Relaxed structures from a DFT study of the fcc Ir(001) / 6.8 C atoms per nm² / fcc Ir(001) junction

They can include metastable forms and reference structures, such as a clean host or a free molecule. Learned potentials proposed many of the starting structures, and made any amorphous part.

The stack (C4Ir78), relaxed in r2SCAN under constraints:
82
Lattice="7.69 0 0 0 7.69 0 0 0 31" pbc="T T F"
Ir 1.922 0 6.5
Ir 5.767 0 6.5
Ir 0 1.922 6.5
Ir 3.845 1.922 6.5
Ir 1.922 3.845 6.5
Ir 5.767 3.845 6.5
Ir 0 5.767 6.5
Ir 3.845 5.767 6.5
Ir 0 0 8.422
Ir 3.845 0 8.422
Ir 1.922 1.922 8.422
Ir 5.767 1.922 8.422
Ir 0 3.845 8.422
Ir 3.845 3.845 8.422
Ir 1.922 5.767 8.422
Ir 5.767 5.767 8.422
Ir 1.922 0.005 10.331
Ir 5.767 0.003 10.343
Ir 3.844 1.923 10.333
Ir 7.689 1.923 10.333
Ir 1.922 3.842 10.331
Ir 5.767 3.844 10.343
Ir 0.004 5.768 10.346
Ir 3.839 5.768 10.347
Ir 1.921 5.769 12.227
Ir 3.852 0.011 12.269
Ir 7.681 0.011 12.269
Ir 1.921 1.924 12.265
Ir 5.766 1.924 12.258
Ir 3.852 3.837 12.269
Ir 7.68 3.837 12.269
Ir 5.766 5.769 12.279
Ir 0.086 5.769 14.108
Ir 3.755 5.769 14.108
Ir 0.02 1.924 14.237
Ir 3.822 1.924 14.237
Ir 5.766 3.882 14.195
Ir 5.766 7.656 14.195
Ir 1.921 0.073 14.294
Ir 1.921 3.776 14.294
C 1.92 1.925 15.355
Ir 5.766 1.925 16.108
Ir 3.953 4 16.111
Ir 7.578 4 16.11
C 5.766 5.012 16.139
Ir 1.921 5.77 16.108
C 5.766 6.527 16.14
Ir 3.953 7.539 16.11
Ir 7.578 7.539 16.11
C 1.92 1.925 16.873
Ir 1.921 0.078 17.924
Ir 1.921 3.772 17.924
Ir 0.012 1.925 17.992
Ir 3.83 1.925 17.993
Ir 5.766 3.894 18.025
Ir 5.766 7.645 18.025
Ir 0.095 5.77 18.118
Ir 3.748 5.77 18.118
Ir 3.854 0.012 19.97
Ir 7.68 0.012 19.97
Ir 1.922 1.925 19.97
Ir 5.767 1.925 19.982
Ir 3.854 3.838 19.97
Ir 7.68 3.838 19.97
Ir 1.922 5.769 20.01
Ir 5.767 5.77 19.967
Ir 1.922 0.002 21.88
Ir 5.767 0.002 21.88
Ir 0 1.925 21.88
Ir 3.845 1.925 21.88
Ir 1.922 3.847 21.88
Ir 5.767 3.847 21.88
Ir 0 5.77 21.88
Ir 3.845 5.77 21.88
Ir 0 0.002 23.803
Ir 3.845 0.002 23.803
Ir 1.922 1.925 23.803
Ir 5.767 1.925 23.803
Ir 0 3.847 23.803
Ir 3.845 3.847 23.803
Ir 1.922 5.77 23.803
Ir 5.767 5.77 23.803

The stack (C4Ir78), relaxed in r2SCAN under constraints:
82
Lattice="7.69 0 0 0 7.69 0 0 0 31" pbc="T T F"
Ir 1.922 0 6.5
Ir 5.767 0 6.5
Ir 0 1.922 6.5
Ir 3.845 1.922 6.5
Ir 1.922 3.845 6.5
Ir 5.767 3.845 6.5
Ir 0 5.767 6.5
Ir 3.845 5.767 6.5
Ir 0 0 8.422
Ir 3.845 0 8.422
Ir 1.922 1.922 8.422
Ir 5.767 1.922 8.422
Ir 0 3.845 8.422
Ir 3.845 3.845 8.422
Ir 1.922 5.767 8.422
Ir 5.767 5.767 8.422
Ir 1.925 0.001 10.319
Ir 5.765 0.003 10.31
Ir 0 1.925 10.32
Ir 3.844 1.923 10.324
Ir 1.923 3.845 10.324
Ir 5.767 3.843 10.32
Ir 0.001 5.766 10.309
Ir 3.842 5.768 10.319
Ir 1.908 1.911 12.224
Ir 3.858 3.859 12.224
Ir 5.787 1.872 12.313
Ir 7.669 3.899 12.313
Ir 1.87 5.79 12.312
Ir 3.896 7.671 12.312
Ir 5.795 5.798 12.378
Ir 7.661 7.662 12.378
C 5.748 0.021 13.419
C 0.018 5.75 13.419
Ir 1.998 0.077 14.174
Ir 0.074 2.001 14.175
Ir 3.793 1.976 14.175
Ir 1.973 3.795 14.175
Ir 5.692 3.771 14.175
Ir 3.768 5.695 14.174
C 5.749 0.019 14.922
C 0.017 5.752 14.922
Ir 5.786 1.871 16.036
Ir 7.67 3.902 16.036
Ir 1.867 5.791 16.035
Ir 5.797 5.8 15.968
Ir 3.899 7.672 16.035
Ir 7.659 7.663 15.969
Ir 1.91 1.912 16.122
Ir 3.856 3.86 16.122
Ir 1.925 0.004 18.013
Ir 5.765 0.005 18.026
Ir -0.001 1.929 18.011
Ir 3.845 1.925 18.004
Ir 1.922 3.848 18.004
Ir 5.767 3.845 18.011
Ir 0.001 5.769 18.026
Ir 3.842 5.77 18.013
Ir 0.002 0.006 19.93
Ir 3.843 0.001 19.93
Ir 1.923 1.926 19.927
Ir 5.77 1.928 19.93
Ir 3.844 3.848 19.927
Ir 7.687 3.847 19.93
Ir 1.924 5.774 19.93
Ir 5.765 5.768 19.93
Ir 1.922 0.004 21.847
Ir 5.767 0.004 21.847
Ir 0 1.926 21.847
Ir 3.845 1.926 21.847
Ir 1.922 3.849 21.847
Ir 5.767 3.849 21.847
Ir 0 5.771 21.847
Ir 3.845 5.771 21.847
Ir 0 0.004 23.769
Ir 3.845 0.004 23.769
Ir 1.922 1.926 23.769
Ir 5.767 1.926 23.769
Ir 0 3.849 23.769
Ir 3.845 3.849 23.769
Ir 1.922 5.771 23.769
Ir 5.767 5.771 23.769

The stack (C4Ir78), relaxed in r2SCAN under constraints:
82
Lattice="7.69 0 0 0 7.69 0 0 0 31" pbc="T T F"
Ir 1.922 0 6.5
Ir 5.767 0 6.5
Ir 0 1.922 6.5
Ir 3.845 1.922 6.5
Ir 1.922 3.845 6.5
Ir 5.767 3.845 6.5
Ir 0 5.767 6.5
Ir 3.845 5.767 6.5
Ir 0 0 8.422
Ir 3.845 0 8.422
Ir 1.922 1.922 8.422
Ir 5.767 1.922 8.422
Ir 0 3.845 8.422
Ir 3.845 3.845 8.422
Ir 1.922 5.767 8.422
Ir 5.767 5.767 8.422
Ir 5.763 0.006 10.343
Ir 0.004 1.932 10.309
Ir 5.757 3.837 10.317
Ir 1.932 3.856 10.346
Ir 0.002 5.762 10.329
Ir 3.854 5.78 10.334
Ir 1.94 7.682 10.333
Ir 3.837 1.909 10.357
Ir 0.004 0.05 12.237
Ir 7.681 3.783 12.224
Ir 1.916 1.925 12.279
Ir 5.769 1.952 12.25
Ir 3.829 3.848 12.288
Ir 5.819 5.675 12.277
Ir 1.89 5.775 12.294
Ir 3.961 7.67 12.362
C 7.095 6.407 13.704
C 0.777 5.924 14.061
Ir 1.856 0.045 14.202
Ir 3.887 1.892 14.213
Ir 7.646 1.985 14.193
Ir 5.72 3.808 14.218
Ir 1.79 3.898 14.2
Ir 3.816 5.745 14.21
C 4.898 7.558 14.345
C 6.27 7.077 14.703
Ir 3.784 0.016 16.116
Ir 7.547 0.117 16.134
Ir 1.847 1.942 16.122
Ir 3.759 3.865 16.131
Ir 1.717 5.81 16.05
Ir 5.686 2.006 16.19
Ir 7.594 3.844 16.162
Ir 5.672 5.743 16.171
Ir 1.839 3.884 18.038
Ir 1.819 0.015 18.064
Ir 5.673 0.03 18.066
Ir 3.743 1.936 18.052
Ir 7.611 1.959 18.08
Ir 5.668 3.855 18.09
Ir 3.735 5.8 18.063
Ir 7.598 5.787 18.051
Ir 3.753 0.023 19.995
Ir 7.598 0.033 19.988
Ir 5.675 1.937 20.006
Ir 1.837 1.951 19.999
Ir 3.746 3.869 19.999
Ir 7.601 3.872 19.992
Ir 1.835 5.796 19.983
Ir 5.671 5.781 19.982
Ir 1.831 0.026 21.91
Ir 5.676 0.026 21.91
Ir 3.753 1.948 21.91
Ir 7.598 1.948 21.91
Ir 1.831 3.871 21.91
Ir 5.676 3.871 21.91
Ir 3.753 5.793 21.91
Ir 7.598 5.793 21.91
Ir 3.753 0.026 23.832
Ir 7.598 0.026 23.832
Ir 1.831 1.948 23.832
Ir 5.676 1.948 23.832
Ir 3.753 3.871 23.832
Ir 7.598 3.871 23.832
Ir 1.831 5.793 23.832
Ir 5.676 5.793 23.832

The stack (C4Ir78), relaxed in r2SCAN under constraints:
82
Lattice="7.69 0 0 0 7.69 0 0 0 31" pbc="T T F"
Ir 1.922 0 6.5
Ir 5.767 0 6.5
Ir 0 1.922 6.5
Ir 3.845 1.922 6.5
Ir 1.922 3.845 6.5
Ir 5.767 3.845 6.5
Ir 0 5.767 6.5
Ir 3.845 5.767 6.5
Ir 0 0 8.422
Ir 3.845 0 8.422
Ir 1.922 1.922 8.422
Ir 5.767 1.922 8.422
Ir 0 3.845 8.422
Ir 3.845 3.845 8.422
Ir 1.922 5.767 8.422
Ir 5.767 5.767 8.422
Ir 1.944 0.002 10.309
Ir 5.769 0.005 10.348
Ir 0.002 1.944 10.308
Ir 5.764 3.859 10.327
Ir 0.005 5.769 10.348
Ir 3.858 5.763 10.328
Ir 3.843 1.918 10.352
Ir 1.918 3.843 10.352
Ir 0.057 0.057 12.122
Ir 5.763 1.992 12.204
Ir 1.991 5.762 12.203
Ir 1.898 1.9 12.302
Ir 3.824 3.823 12.289
Ir 3.896 0.038 12.371
Ir 0.037 3.897 12.371
Ir 5.871 5.872 12.406
C 7.224 5.259 13.8
C 5.258 7.225 13.8
Ir 7.537 1.766 14.171
Ir 3.707 1.925 14.226
Ir 1.925 3.708 14.226
Ir 1.767 7.537 14.172
Ir 5.783 3.864 14.28
Ir 3.864 5.783 14.28
C 6.099 0.373 14.649
C 0.374 6.099 14.649
Ir 7.447 7.447 16.045
Ir 5.594 1.737 16.08
Ir 1.737 5.595 16.081
Ir 1.808 1.807 16.162
Ir 7.564 3.643 16.245
Ir 3.735 3.735 16.151
Ir 3.643 7.564 16.245
Ir 5.577 5.576 16.33
Ir 3.715 1.794 18.084
Ir 7.557 1.771 18.103
Ir 1.793 3.716 18.084
Ir 5.633 3.686 18.13
Ir 3.689 5.63 18.13
Ir 7.553 5.624 18.087
Ir 1.773 7.554 18.105
Ir 5.624 7.553 18.087
Ir 1.786 1.785 20.026
Ir 5.628 1.791 20.031
Ir 3.709 3.708 20.045
Ir 7.561 3.708 20.038
Ir 1.793 5.627 20.032
Ir 5.639 5.638 20.039
Ir 3.709 7.56 20.038
Ir 7.56 7.559 20.006
Ir 3.709 1.786 21.949
Ir 7.554 1.786 21.949
Ir 1.787 3.708 21.949
Ir 5.632 3.708 21.949
Ir 3.709 5.631 21.949
Ir 7.554 5.631 21.949
Ir 1.787 7.553 21.949
Ir 5.632 7.553 21.949
Ir 1.787 1.786 23.871
Ir 5.632 1.786 23.871
Ir 3.709 3.708 23.871
Ir 7.554 3.708 23.871
Ir 1.787 5.631 23.871
Ir 5.632 5.631 23.871
Ir 3.709 7.553 23.871
Ir 7.554 7.553 23.871

The stack (C4Ir78), relaxed in r2SCAN under constraints:
82
Lattice="7.69 0 0 0 7.69 0 0 0 31" pbc="T T F"
Ir 1.922 0 6.5
Ir 5.767 0 6.5
Ir 0 1.922 6.5
Ir 3.845 1.922 6.5
Ir 1.922 3.845 6.5
Ir 5.767 3.845 6.5
Ir 0 5.767 6.5
Ir 3.845 5.767 6.5
Ir 0 0 8.422
Ir 3.845 0 8.422
Ir 1.922 1.922 8.422
Ir 5.767 1.922 8.422
Ir 0 3.845 8.422
Ir 3.845 3.845 8.422
Ir 1.922 5.767 8.422
Ir 5.767 5.767 8.422
Ir 1.922 0.002 10.342
Ir 5.767 0.002 10.34
Ir 3.843 1.923 10.342
Ir 7.686 1.919 10.34
Ir 1.926 3.85 10.34
Ir 5.766 3.843 10.34
Ir 0.002 5.768 10.34
Ir 3.843 5.768 10.34
Ir 7.686 3.849 12.233
Ir 3.84 0.005 12.273
Ir 1.925 1.92 12.257
Ir 5.76 1.914 12.263
Ir 3.855 3.846 12.252
Ir 1.93 5.775 12.26
Ir 5.761 5.774 12.254
Ir 7.689 7.679 12.253
Ir 3.852 1.941 14.17
Ir 7.66 1.942 14.171
Ir 1.903 3.877 14.173
Ir 3.901 5.754 14.248
Ir 5.78 7.636 14.246
Ir 1.904 7.683 14.17
Ir 5.801 3.871 14.326
Ir 7.663 5.737 14.326
C 0.081 3.765 15.252
C 5.78 5.754 15.382
Ir 3.797 0.048 16.106
Ir 0.036 0.082 16.122
Ir 1.918 1.926 16.093
Ir 5.666 1.887 16.121
Ir 3.762 3.809 16.123
Ir 1.959 5.868 16.12
C 0.51 3.335 16.569
C 5.812 5.723 16.886
Ir 7.585 2.021 17.981
Ir 5.688 3.928 18.008
Ir 1.824 3.95 17.981
Ir 3.845 5.804 17.987
Ir 7.606 5.847 18.007
Ir 5.731 7.689 17.986
Ir 1.892 0.018 18.061
Ir 3.828 1.952 18.061
Ir 3.805 0.04 19.974
Ir 7.656 0.046 19.978
Ir 1.886 1.96 19.969
Ir 5.735 1.959 19.965
Ir 3.8 3.878 19.978
Ir 7.644 3.891 19.97
Ir 1.885 5.8 19.965
Ir 5.726 5.81 19.987
Ir 1.886 0.037 21.876
Ir 5.731 0.037 21.876
Ir 3.808 1.959 21.876
Ir 7.653 1.959 21.876
Ir 1.886 3.882 21.876
Ir 5.731 3.882 21.876
Ir 3.808 5.804 21.876
Ir 7.653 5.804 21.876
Ir 3.808 0.037 23.799
Ir 7.653 0.037 23.799
Ir 1.886 1.959 23.799
Ir 5.731 1.959 23.799
Ir 3.808 3.882 23.799
Ir 7.653 3.882 23.799
Ir 1.886 5.804 23.799
Ir 5.731 5.804 23.799

The stack (C4Ir78), relaxed in r2SCAN under constraints:
82
Lattice="7.69 0 0 0 7.69 0 0 0 31" pbc="T T F"
Ir 1.922 0 6.5
Ir 5.767 0 6.5
Ir 0 1.922 6.5
Ir 3.845 1.922 6.5
Ir 1.922 3.845 6.5
Ir 5.767 3.845 6.5
Ir 0 5.767 6.5
Ir 3.845 5.767 6.5
Ir 0 0 8.422
Ir 3.845 0 8.422
Ir 1.922 1.922 8.422
Ir 5.767 1.922 8.422
Ir 0 3.845 8.422
Ir 3.845 3.845 8.422
Ir 1.922 5.767 8.422
Ir 5.767 5.767 8.422
Ir 5.768 0.003 10.335
Ir 3.853 1.923 10.332
Ir 7.683 1.923 10.332
Ir 5.768 3.842 10.335
Ir 0.004 5.768 10.343
Ir 3.841 5.768 10.343
Ir 1.923 0.007 10.35
Ir 1.923 3.838 10.35
Ir 1.923 1.923 12.247
Ir 5.768 5.768 12.236
Ir 5.768 1.923 12.272
Ir 3.859 3.855 12.27
Ir 7.677 3.855 12.27
Ir 1.923 5.768 12.27
Ir 3.859 7.681 12.27
Ir 7.677 7.681 12.27
Ir 1.923 0.067 14.116
Ir 1.923 3.779 14.116
Ir 3.888 1.923 14.185
Ir 7.647 1.923 14.185
Ir 5.768 3.933 14.274
Ir 0.065 5.768 14.296
Ir 3.782 5.768 14.299
Ir 5.768 7.604 14.274
C 5.768 5.768 15.35
Ir 0.121 0.04 16.11
Ir 3.724 0.042 16.11
Ir 1.921 1.924 16.104
Ir 5.768 1.924 16.108
Ir 0.121 3.808 16.11
Ir 3.724 3.805 16.11
C 1.159 5.769 16.111
C 2.687 5.769 16.111
C 5.768 5.769 16.873
Ir 5.768 3.935 17.942
Ir 0.069 5.769 17.925
Ir 3.778 5.769 17.923
Ir 5.768 7.603 17.942
Ir 3.891 1.924 18.035
Ir 7.644 1.924 18.035
Ir 1.923 0.071 18.105
Ir 1.923 3.778 18.104
Ir 1.922 1.925 19.989
Ir 5.768 1.925 19.965
Ir 3.858 3.857 19.965
Ir 7.678 3.857 19.965
Ir 1.923 5.77 19.965
Ir 5.768 5.77 19.989
Ir 3.858 7.683 19.965
Ir 7.677 7.683 19.965
Ir 1.922 0.003 21.874
Ir 5.767 0.003 21.874
Ir 0 1.926 21.874
Ir 3.845 1.926 21.874
Ir 1.922 3.848 21.874
Ir 5.767 3.848 21.874
Ir 0 5.771 21.874
Ir 3.845 5.771 21.874
Ir 0 0.003 23.796
Ir 3.845 0.003 23.796
Ir 1.922 1.926 23.796
Ir 5.767 1.926 23.796
Ir 0 3.848 23.796
Ir 3.845 3.848 23.796
Ir 1.922 5.771 23.796
Ir 5.767 5.771 23.796

The stack (C4Ir78), relaxed in r2SCAN under constraints:
82
Lattice="7.69 0 0 0 7.69 0 0 0 31" pbc="T T F"
Ir 1.922 0 6.5
Ir 5.767 0 6.5
Ir 0 1.922 6.5
Ir 3.845 1.922 6.5
Ir 1.922 3.845 6.5
Ir 5.767 3.845 6.5
Ir 0 5.767 6.5
Ir 3.845 5.767 6.5
Ir 0 0 8.422
Ir 3.845 0 8.422
Ir 1.922 1.922 8.422
Ir 5.767 1.922 8.422
Ir 0 3.845 8.422
Ir 3.845 3.845 8.422
Ir 1.922 5.767 8.422
Ir 5.767 5.767 8.422
Ir 1.925 0.005 10.288
Ir 5.777 0 10.341
Ir 3.852 1.924 10.349
Ir 7.686 1.949 10.325
Ir 5.767 3.854 10.333
Ir 0.006 5.766 10.347
Ir 3.856 5.758 10.327
Ir 1.921 3.841 10.353
Ir 0.07 0.054 12.133
Ir 1.983 5.754 12.205
Ir 3.811 0.003 12.284
Ir 1.903 1.911 12.306
Ir 5.76 1.935 12.279
Ir 3.835 3.837 12.282
Ir 0.044 3.919 12.37
Ir 5.875 5.87 12.393
C 5.192 7.24 13.702
C 7.23 5.305 13.81
C 5.661 0.845 14.153
Ir 7.59 1.791 14.214
Ir 3.818 1.894 14.234
Ir 1.934 3.722 14.228
Ir 1.77 7.55 14.184
Ir 5.822 3.899 14.298
Ir 3.876 5.79 14.279
C 0.35 6.16 14.682
Ir 5.691 1.75 16.106
Ir 1.859 1.829 16.144
Ir 3.778 3.778 16.149
Ir 1.782 5.612 16.071
Ir 7.567 7.496 16.136
Ir 7.623 3.672 16.24
Ir 3.706 7.588 16.241
Ir 5.642 5.639 16.303
Ir 3.775 1.824 18.077
Ir 7.605 1.804 18.095
Ir 1.848 3.74 18.081
Ir 5.685 3.713 18.113
Ir 7.605 5.642 18.092
Ir 3.752 5.657 18.116
Ir 1.832 7.588 18.102
Ir 5.692 7.584 18.074
Ir 1.842 1.817 20.027
Ir 5.684 1.821 20.027
Ir 3.766 3.735 20.04
Ir 7.617 3.739 20.039
Ir 1.851 5.652 20.026
Ir 5.692 5.661 20.029
Ir 3.75 7.586 20.02
Ir 7.615 7.589 20.007
Ir 3.764 1.814 21.944
Ir 7.609 1.814 21.944
Ir 1.842 3.736 21.944
Ir 5.687 3.736 21.944
Ir 3.764 5.659 21.944
Ir 7.609 5.659 21.944
Ir 1.842 7.581 21.944
Ir 5.687 7.581 21.944
Ir 1.842 1.814 23.866
Ir 5.687 1.814 23.866
Ir 3.764 3.736 23.866
Ir 7.609 3.736 23.866
Ir 1.842 5.659 23.866
Ir 5.687 5.659 23.866
Ir 3.764 7.581 23.866
Ir 7.609 7.581 23.866

The stack (C4Ir78), relaxed in r2SCAN under constraints:
82
Lattice="7.69 0 0 0 7.69 0 0 0 31" pbc="T T F"
Ir 1.922 0 6.5
Ir 5.767 0 6.5
Ir 0 1.922 6.5
Ir 3.845 1.922 6.5
Ir 1.922 3.845 6.5
Ir 5.767 3.845 6.5
Ir 0 5.767 6.5
Ir 3.845 5.767 6.5
Ir 0 0 8.422
Ir 3.845 0 8.422
Ir 1.922 1.922 8.422
Ir 5.767 1.922 8.422
Ir 0 3.845 8.422
Ir 3.845 3.845 8.422
Ir 1.922 5.767 8.422
Ir 5.767 5.767 8.422
Ir 0.009 1.918 10.322
Ir 3.838 1.921 10.319
Ir 1.923 3.847 10.346
Ir 5.766 3.855 10.316
Ir 7.686 5.749 10.339
Ir 3.833 5.765 10.322
Ir 1.913 7.686 10.325
Ir 5.777 7.68 10.319
Ir 7.676 3.81 12.238
Ir 1.936 1.908 12.263
Ir 5.783 1.926 12.258
Ir 3.852 3.844 12.263
Ir 5.719 5.741 12.262
Ir 3.88 7.678 12.27
Ir 1.844 5.746 12.355
Ir 7.578 7.656 12.426
C 5.697 0.103 13.344
C 0.535 6.347 13.799
Ir 1.986 0.022 14.238
Ir 0.103 2.017 14.205
Ir 3.892 1.967 14.2
Ir 1.979 3.825 14.198
Ir 5.819 3.861 14.168
Ir 3.863 5.677 14.198
C 5.282 0.558 14.659
C 0.063 5.915 15.097
Ir 1.978 1.941 16.145
Ir 5.906 1.877 16.081
Ir 0.076 3.901 16.07
Ir 5.898 5.751 16.086
Ir 3.973 7.629 16.062
Ir 0.117 0.002 16.217
Ir 3.925 3.868 16.156
Ir 1.99 5.77 16.151
Ir 2.018 0.024 18.089
Ir 5.853 0.009 18.064
Ir 3.925 1.932 18.052
Ir 0.077 1.963 18.066
Ir 2.009 3.855 18.065
Ir 5.841 3.853 18.066
Ir 0.081 5.768 18.1
Ir 3.938 5.788 18.058
Ir 0.076 0.024 19.998
Ir 3.919 0.014 19.985
Ir 2.009 1.937 19.992
Ir 5.85 1.952 19.979
Ir 0.083 3.863 19.999
Ir 3.927 3.857 19.989
Ir 2.008 5.783 19.998
Ir 5.845 5.79 19.996
Ir 2.005 0.017 21.909
Ir 5.85 0.017 21.909
Ir 0.083 1.94 21.909
Ir 3.928 1.94 21.909
Ir 2.005 3.862 21.909
Ir 5.85 3.862 21.909
Ir 0.083 5.785 21.909
Ir 3.928 5.785 21.909
Ir 0.083 0.017 23.832
Ir 3.928 0.017 23.832
Ir 2.005 1.94 23.832
Ir 5.85 1.94 23.832
Ir 0.083 3.862 23.832
Ir 3.928 3.862 23.832
Ir 2.005 5.785 23.832
Ir 5.85 5.785 23.832

The stack (C4Ir78), relaxed in r2SCAN under constraints:
82
Lattice="7.69 0 0 0 7.69 0 0 0 31" pbc="T T F"
Ir 1.922 0 6.5
Ir 5.767 0 6.5
Ir 0 1.922 6.5
Ir 3.845 1.922 6.5
Ir 1.922 3.845 6.5
Ir 5.767 3.845 6.5
Ir 0 5.767 6.5
Ir 3.845 5.767 6.5
Ir 0 0 8.422
Ir 3.845 0 8.422
Ir 1.922 1.922 8.422
Ir 5.767 1.922 8.422
Ir 0 3.845 8.422
Ir 3.845 3.845 8.422
Ir 1.922 5.767 8.422
Ir 5.767 5.767 8.422
Ir 5.763 0.002 10.341
Ir 0.009 1.918 10.325
Ir 3.852 1.926 10.345
Ir 1.928 3.835 10.327
Ir 5.767 3.838 10.343
Ir 0.005 5.765 10.338
Ir 1.92 7.683 10.339
Ir 3.839 5.773 10.35
Ir 1.927 5.767 12.242
Ir 0.001 0.008 12.274
Ir 3.838 0.012 12.274
Ir 1.91 1.934 12.283
Ir 5.763 1.928 12.252
Ir 3.853 3.835 12.293
Ir 7.682 3.844 12.264
Ir 5.764 5.772 12.282
Ir 5.749 0.004 14.149
Ir 0.05 5.769 14.116
Ir 7.649 1.926 14.158
Ir 1.911 3.865 14.167
Ir 5.797 3.891 14.23
Ir 3.825 5.789 14.151
Ir 1.866 0.051 14.289
Ir 3.782 1.974 14.282
C 2.507 1.331 15.709
Ir 5.785 1.859 16.104
Ir 0.019 3.782 16.093
Ir 3.995 3.995 16.132
Ir 1.943 5.705 16.106
Ir 7.584 7.536 16.081
Ir 3.88 7.599 16.123
C 5.907 4.816 16.252
C 6.347 6.117 16.733
C 2.058 1.763 17.032
Ir 1.984 3.683 17.926
Ir 0.081 1.807 18
Ir 5.746 7.543 18.018
Ir 3.902 1.825 18.108
Ir 5.815 3.727 18.085
Ir 0.088 5.649 18.105
Ir 3.784 5.684 18.132
Ir 1.961 7.617 18.099
Ir 1.961 1.836 20.034
Ir 5.838 1.81 20.042
Ir 3.905 3.742 20.019
Ir 0.043 3.753 20.015
Ir 5.802 5.67 20.023
Ir 0.048 7.594 20.026
Ir 3.907 7.593 20.032
Ir 1.982 5.653 20.065
Ir 0.053 1.823 21.932
Ir 3.898 1.823 21.932
Ir 1.975 3.746 21.932
Ir 5.82 3.746 21.932
Ir 0.053 5.668 21.932
Ir 3.898 5.668 21.932
Ir 1.975 7.591 21.932
Ir 5.82 7.591 21.932
Ir 1.975 1.823 23.855
Ir 5.82 1.823 23.855
Ir 0.053 3.746 23.855
Ir 3.898 3.746 23.855
Ir 1.975 5.668 23.855
Ir 5.82 5.668 23.855
Ir 0.053 7.591 23.855
Ir 3.898 7.591 23.855

The stack (C4Ir78), relaxed in r2SCAN under constraints:
82
Lattice="7.69 0 0 0 7.69 0 0 0 31" pbc="T T F"
Ir 1.922 0 6.5
Ir 5.767 0 6.5
Ir 0 1.922 6.5
Ir 3.845 1.922 6.5
Ir 1.922 3.845 6.5
Ir 5.767 3.845 6.5
Ir 0 5.767 6.5
Ir 3.845 5.767 6.5
Ir 0 0 8.422
Ir 3.845 0 8.422
Ir 1.922 1.922 8.422
Ir 5.767 1.922 8.422
Ir 0 3.845 8.422
Ir 3.845 3.845 8.422
Ir 1.922 5.767 8.422
Ir 5.767 5.767 8.422
Ir 1.923 0 10.314
Ir 5.768 0 10.314
Ir 0 1.945 10.344
Ir 3.845 1.945 10.344
Ir 1.923 3.845 10.339
Ir 5.768 3.845 10.339
Ir 0 5.745 10.344
Ir 3.845 5.745 10.344
Ir 0 0 12.127
Ir 3.845 0 12.127
Ir 0 3.845 12.265
Ir 3.845 3.845 12.265
Ir 1.923 1.866 12.354
Ir 5.768 1.866 12.353
Ir 1.923 5.824 12.353
Ir 5.768 5.824 12.353
C 1.923 0.757 14.2
C 5.768 0.757 14.2
Ir 0 1.803 14.203
Ir 3.845 1.803 14.203
Ir 1.923 3.845 14.202
Ir 5.768 3.845 14.202
Ir 0 5.886 14.203
Ir 3.845 5.886 14.203
C 1.923 6.933 14.2
C 5.768 6.933 14.2
Ir 1.923 1.863 16.053
Ir 5.768 1.863 16.053
Ir 0 3.845 16.134
Ir 3.845 3.845 16.134
Ir 1.923 5.826 16.053
Ir 5.768 5.826 16.053
Ir 0 0 16.277
Ir 3.845 0 16.277
Ir 0 1.946 18.043
Ir 3.845 1.946 18.043
Ir 0 5.744 18.043
Ir 3.845 5.744 18.043
Ir 1.923 0 18.077
Ir 5.768 0 18.077
Ir 1.923 3.845 18.052
Ir 5.768 3.845 18.052
Ir 0 -0.001 19.974
Ir 3.845 -0.001 19.974
Ir 1.923 1.926 19.989
Ir 5.768 1.926 19.989
Ir 0 3.844 19.994
Ir 3.845 3.844 19.994
Ir 1.923 5.763 19.989
Ir 5.768 5.763 19.989
Ir 1.923 -0.001 21.902
Ir 5.768 -0.001 21.902
Ir 0 1.922 21.902
Ir 3.845 1.922 21.902
Ir 1.923 3.844 21.902
Ir 5.768 3.844 21.902
Ir 0 5.767 21.902
Ir 3.845 5.767 21.902
Ir 0 -0.001 23.825
Ir 3.845 -0.001 23.825
Ir 1.923 1.922 23.825
Ir 5.768 1.922 23.825
Ir 0 3.844 23.825
Ir 3.845 3.844 23.825
Ir 1.923 5.767 23.825
Ir 5.768 5.767 23.825
